Relaxed surfaces of In2BiAl3Sb4 (R3m)

Miller indices refer to the conventional cell with roughly a = 4.4 Å, c = 54.2 Å. A slab's termination, or an adsorbate's site, needn't be the most stable one. Unless it was free, the lattice is the bulk crystal's, which may come from another functional.

A (11-20) slab (15 Al, 5 Bi, 10 In and 20 Sb atoms), relaxed in r2SCAN+rVV10:
50
Lattice="7.7608 0 0 2.5869 18.3051 0 0 0 23.4214" pbc="T T F"
Sb 5.283 6.49 6.808
Sb 5.297 17.285 6.804
Bi 7.839 2.967 6.889
Sb 2.619 10.387 7.117
Sb 7.797 13.821 7.131
In 0.318 0.179 7.636
Al 5.448 4.004 7.716
In 2.891 7.65 7.68
Al 5.456 14.859 7.84
Al 8.036 11.324 7.929
In 6.303 7.319 9.337
In 6.342 18.186 9.298
Bi 3.73 2.796 9.446
Al 1.113 3.676 9.352
Sb 1.17 6.342 9.433
Sb 8.968 17.209 9.439
Sb 6.299 10.156 9.541
Al 3.744 11.054 9.461
Sb 3.763 13.737 9.544
Al 8.938 14.543 9.454
Bi 7.671 2.849 11.711
Al 5.039 3.677 11.711
Sb 5.075 6.353 11.711
In 2.456 7.382 11.711
Sb 2.484 10.225 11.711
Al 7.651 11.027 11.711
Sb 7.677 13.727 11.711
Al 5.105 14.606 11.711
Sb 5.134 17.279 11.711
In 10.25 18.251 11.711
Sb 6.299 10.156 13.88
Sb 3.763 13.737 13.877
Bi 3.73 2.796 13.975
Sb 1.17 6.342 13.989
Al 3.744 11.054 13.96
Al 8.938 14.543 13.968
Sb 8.968 17.209 13.982
Al 1.113 3.676 14.07
In 6.303 7.319 14.085
In 6.342 18.186 14.123
Al 8.036 11.324 15.492
Al 5.456 14.859 15.582
Al 5.448 4.004 15.705
In 2.891 7.65 15.741
In 0.318 0.179 15.786
Sb 2.619 10.387 16.304
Sb 7.797 13.821 16.29
Bi 7.839 2.967 16.533
Sb 5.283 6.49 16.613
Sb 5.297 17.285 16.617

A (0 1 -1 20) slab (15 Al, 5 Bi, 10 In and 20 Sb atoms), relaxed in r2SCAN+rVV10 with the first 10 atoms held:
50
Lattice="4.4807 0 0 0 31.6906 0 0 0 23.7034" pbc="T T F"
Sb 0 14.217 11.713
Al 2.24 9.515 11.785
In 2.24 15.865 11.802
Sb 0 26.98 11.835
Al 2.24 3.268 11.914
Sb 0 7.981 11.856
Bi 0 20.702 11.92
Al 2.24 22.279 11.909
In 2.24 28.631 11.929
Sb 0 1.738 11.991
Sb 0 20.495 6.886
Sb 0 1.495 6.982
Bi 0 26.853 7.118
Sb 0 14.04 7.24
Sb 0 7.736 7.337
In 2.24 2.891 7.849
In 2.24 21.881 7.786
Al 2.24 15.3 7.975
Al 2.24 28.172 7.974
Al 2.24 8.994 8.07
In 0 19.164 9.399
In 0 0.247 9.546
Al 0 12.652 9.528
Sb 2.24 17.466 9.463
Sb 2.24 11.13 9.627
Al 0 25.57 9.559
Sb 2.24 30.234 9.601
Al 0 6.41 9.67
Bi 2.24 23.976 9.742
Sb 2.24 4.902 9.788
Sb 2.24 4.934 14.016
Sb 2.24 11.042 13.977
Al 0 6.449 14.112
In 0 12.741 14.127
Bi 2.24 17.542 14.144
Sb 2.24 23.796 14.117
Al 0 0.22 14.215
Al 0 19.136 14.226
Sb 2.24 30.4 14.169
In 0 25.49 14.251
Al 2.24 2.892 15.683
In 2.24 8.934 15.793
Al 2.24 15.419 15.841
Al 2.24 28.308 15.773
In 2.24 21.658 15.895
Sb 0 1.665 16.474
Sb 0 7.494 16.586
Sb 0 27.099 16.586
Bi 0 14.116 16.704
Sb 0 20.207 16.681

A (11-23) slab (15 Al, 5 Bi, 10 In and 20 Sb atoms), relaxed in r2SCAN+rVV10 with the first 18 atoms held:
50
Lattice="7.7608 0 0 -1.2935 18.4416 0 0 0 25.2278" pbc="T T F"
Sb 3.88 13.417 10.779
Al 1.293 14.239 10.879
Sb 1.293 16.876 11.202
In 6.467 17.894 11.327
Bi 0 2.32 11.678
Al 5.174 3.215 11.787
Sb 5.174 5.852 12.11
In 2.587 6.874 12.235
Sb 2.587 9.674 12.578
Al 0 10.489 12.677
Sb 0 13.145 13.002
Al 5.174 13.967 13.103
Sb 5.174 16.604 13.426
In 2.587 17.622 13.55
Bi 3.88 2.048 13.901
Al 1.293 2.943 14.011
Sb 1.293 5.579 14.333
In 6.467 6.601 14.459
Bi -0.089 2.387 7.205
Sb 5.411 6.562 7.259
Al 5.656 3.994 7.886
Sb 2.72 10.337 8.035
In 2.998 7.547 8.273
Sb 0.193 13.781 8.473
Sb 5.534 17.352 8.643
Al 0.394 11.201 8.959
Al 5.637 14.769 9.301
Bi 3.805 2.657 9.426
Al 1.11 3.397 9.401
In 3.049 18.244 9.486
Sb 1.277 6.042 9.859
In 6.426 7.075 9.866
Sb 6.41 9.866 10.425
Al 3.849 10.753 10.428
Sb 6.421 9.415 14.74
Al 3.839 10.244 14.919
Sb 3.87 12.926 15.193
Al 1.262 13.792 15.277
Sb 1.117 16.444 15.642
Al 5.62 3.08 15.745
In 6.186 17.527 15.914
In 3.04 6.637 16.218
Bi 0.221 1.922 16.402
Al 0.456 10.304 16.465
Sb 5.459 5.452 16.893
Al 5.682 13.825 16.95
Sb 2.767 9.26 17.17
Sb 0.256 12.714 17.525
In 2.662 15.84 17.925
Sb 5.467 16.053 18.315

A (11-23) slab (15 Al, 5 Bi, 10 In and 20 Sb atoms), relaxed in r2SCAN+rVV10 with the first 18 atoms held:
50
Lattice="7.7608 0 0 -1.2935 18.4416 0 0 0 25.2278" pbc="T T F"
Sb 3.88 13.417 10.779
Al 1.293 14.239 10.879
Sb 1.293 16.876 11.202
In 6.467 17.894 11.327
Bi 0 2.32 11.678
Al 5.174 3.215 11.787
Sb 5.174 5.852 12.11
In 2.587 6.874 12.235
Sb 2.587 9.674 12.578
Al 0 10.489 12.677
Sb 0 13.145 13.002
Al 5.174 13.967 13.103
Sb 5.174 16.604 13.426
In 2.587 17.622 13.55
Bi 3.88 2.048 13.901
Al 1.293 2.943 14.011
Sb 1.293 5.579 14.333
In 6.467 6.601 14.459
Bi -0.078 2.403 7.187
Sb 5.415 6.553 7.26
Al 5.65 3.985 7.889
Sb 2.721 10.335 8.034
In 3.001 7.544 8.269
Sb 0.192 13.78 8.473
Sb 5.535 17.35 8.641
Al 0.395 11.199 8.96
Al 5.637 14.767 9.3
Bi 3.8 2.654 9.431
Al 1.107 3.395 9.401
In 3.058 18.247 9.499
Sb 1.28 6.039 9.857
In 6.428 7.072 9.866
Sb 6.411 9.863 10.425
Al 3.848 10.752 10.427
Sb 6.423 9.417 14.741
Al 3.84 10.247 14.919
Sb 3.872 12.928 15.195
Al 1.264 13.8 15.268
Al 5.625 3.077 15.744
Sb 1.129 16.445 15.65
In 6.2 17.52 15.91
In 3.041 6.634 16.219
Bi 0.225 1.918 16.396
Al 0.463 10.306 16.462
Sb 5.462 5.45 16.89
Al 5.69 13.835 16.951
Sb 2.771 9.258 17.169
Sb 0.263 12.719 17.517
In 2.639 15.709 17.936
Sb 5.447 16.063 18.297
